Relaxed structures from a DFT study of the gas-phase ligand exchange Co(acac)2 + AlH3 → CoH(acac) + AlH2(acac); acac: acetylacetonate

They can include metastable forms and fragments. Learned potentials proposed many of the starting structures.

A free molecule (10 C, 1 Co, 14 H and 4 O atoms, quartet), relaxed in ωB97X-D3(BJ):
29
pbc="F F F"
Co 0.002 0.002 -0.002
C -1.052 3.749 1.65
H -0.085 4.254 1.5
H -1.869 4.45 1.438
H -1.097 3.439 2.705
C -1.099 2.516 0.777
O -0.168 1.673 0.984
C -2.132 2.386 -0.173
H -2.859 3.197 -0.23
C -2.311 1.302 -1.054
C -3.477 1.317 -2.015
H -3.091 1.241 -3.043
H -4.093 2.22 -1.919
H -4.098 0.426 -1.833
O -1.565 0.272 -1.128
C 3.695 -1.381 -1.529
H 4.293 -0.485 -1.305
H 3.437 -1.342 -2.598
H 4.292 -2.28 -1.328
C 2.421 -1.333 -0.718
O 1.694 -0.307 -0.917
C 2.133 -2.387 0.172
H 2.858 -3.199 0.232
C 0.991 -2.484 0.992
C 0.832 -3.685 1.895
H 0.744 -3.337 2.936
H 1.669 -4.391 1.814
H -0.108 -4.198 1.643
O 0.045 -1.635 1.054

A free molecule (5 C, 1 Co, 8 H and 2 O atoms, quartet), relaxed in ωB97X-D3(BJ):
16
pbc="F F F"
Co -0.775 0.878 -2.353
C -2.13 -0.971 1.195
H -1.614 -1.327 2.096
H -2.631 -1.816 0.698
H -2.913 -0.252 1.48
C -1.195 -0.312 0.211
O -1.743 0.112 -0.86
C 0.173 -0.198 0.524
H 0.504 -0.603 1.48
C 1.142 0.431 -0.281
C 2.566 0.529 0.208
H 2.852 1.591 0.259
H 3.23 0.049 -0.528
H 2.709 0.063 1.191
O 0.922 0.958 -1.422
H -1.098 0.87 -3.897

A free molecule (1 Al, 5 C, 9 H and 2 O atoms, singlet), relaxed in ωB97X-D3(BJ):
17
pbc="F F F"
Al -1.605 1.319 -1.196
C 0.724 -2.096 -1.499
H 1.443 -2.593 -0.835
H 1.216 -1.83 -2.447
H -0.097 -2.789 -1.742
C 0.142 -0.852 -0.89
O -0.707 -0.229 -1.616
C 0.531 -0.435 0.394
H 1.262 -1.033 0.936
C 0.018 0.719 1.01
C 0.469 1.116 2.388
H 0.899 2.128 2.342
H 1.207 0.419 2.805
H -0.41 1.164 3.049
O -0.843 1.495 0.469
H -3.154 1.002 -1.034
H -1.096 2.495 -2.135

The products' complex (1 Al, 10 C, 1 Co, 17 H and 4 O atoms, quartet), relaxed in ωB97X-D3(BJ):
33
pbc="F F F"
Co -1.505 -0.53 0.243
C -0.062 2.915 -1.95
H 0.871 3.079 -1.389
H 0.198 2.359 -2.863
H -0.51 3.881 -2.217
C -0.977 2.073 -1.108
O -0.515 0.894 -0.809
C -2.213 2.548 -0.703
H -2.5 3.54 -1.052
C -3.12 1.89 0.186
C -4.379 2.619 0.591
H -4.271 2.941 1.64
H -4.579 3.501 -0.032
H -5.23 1.923 0.547
O -2.95 0.755 0.7
C 3.373 -2.22 2.699
H 2.788 -2.021 3.61
H 3.61 -3.291 2.64
H 4.303 -1.636 2.774
C 2.59 -1.737 1.509
O 2.33 -0.491 1.48
C 2.197 -2.633 0.496
H 2.435 -3.691 0.604
C 1.591 -2.197 -0.685
C 1.243 -3.158 -1.783
H 1.645 -4.164 -1.604
H 0.144 -3.206 -1.843
H 1.612 -2.766 -2.742
O 1.283 -0.967 -0.919
Al 1.049 0.318 0.362
H 1.639 1.787 0.412
H -0.177 -0.302 1.371
H -1.913 -2.013 -0.164

An intermediate (1 Al, 10 C, 1 Co, 17 H and 4 O atoms, quartet), relaxed in ωB97X-D3(BJ):
33
pbc="F F F"
Co 0.311 0.624 0.631
C -2.976 2.386 2.647
H -2.425 3.203 3.137
H -3.951 2.756 2.303
H -3.127 1.597 3.4
C -2.133 1.833 1.522
O -0.992 1.39 1.869
C -2.644 1.843 0.209
H -3.64 2.264 0.066
C -1.981 1.358 -0.935
C -2.667 1.451 -2.278
H -2.045 2.064 -2.949
H -3.673 1.887 -2.213
H -2.728 0.445 -2.719
O -0.821 0.832 -0.96
C 3.212 -1.617 -2.096
H 4.122 -1.04 -1.864
H 2.795 -1.217 -3.033
H 3.478 -2.674 -2.229
C 2.219 -1.413 -0.988
O 1.831 -0.185 -0.806
C 1.761 -2.458 -0.215
H 2.113 -3.461 -0.458
C 0.919 -2.316 0.935
C 0.551 -3.563 1.702
H 0.465 -3.326 2.771
H 1.269 -4.38 1.545
H -0.439 -3.9 1.351
O 0.444 -1.238 1.365
Al 2.639 1.443 -0.578
H 2.411 2.411 -1.815
H 4.107 1.183 -0.012
H 1.591 1.819 0.694

An intermediate (1 Al, 10 C, 1 Co, 17 H and 4 O atoms, quartet), relaxed in ωB97X-D3(BJ):
33
pbc="F F F"
Co 0.132 -0.07 -0.014
C -0.617 4.062 1.132
H 0.449 4.195 1.356
H -0.971 4.857 0.46
H -1.192 4.139 2.07
C -0.852 2.697 0.531
O 0.07 1.859 0.621
C -2.135 2.46 -0.082
H -2.844 3.289 -0.087
C -2.54 1.28 -0.655
C -3.895 1.102 -1.271
H -3.777 0.816 -2.328
H -4.504 2.012 -1.203
H -4.416 0.273 -0.764
O -1.769 0.218 -0.706
C 1.822 -2.803 2.69
H 0.909 -3.408 2.797
H 1.914 -2.187 3.597
H 2.693 -3.467 2.606
C 1.664 -1.893 1.495
O 0.688 -1.079 1.561
C 2.586 -1.987 0.432
H 3.371 -2.737 0.527
C 2.652 -1.136 -0.689
C 3.794 -1.292 -1.665
H 3.381 -1.506 -2.663
H 4.492 -2.089 -1.378
H 4.336 -0.336 -1.735
O 1.83 -0.203 -0.964
Al -1.886 -1.535 -1.364
H -2.028 -1.453 -2.951
H -0.349 -1.778 -0.829
H -3.008 -2.3 -0.527
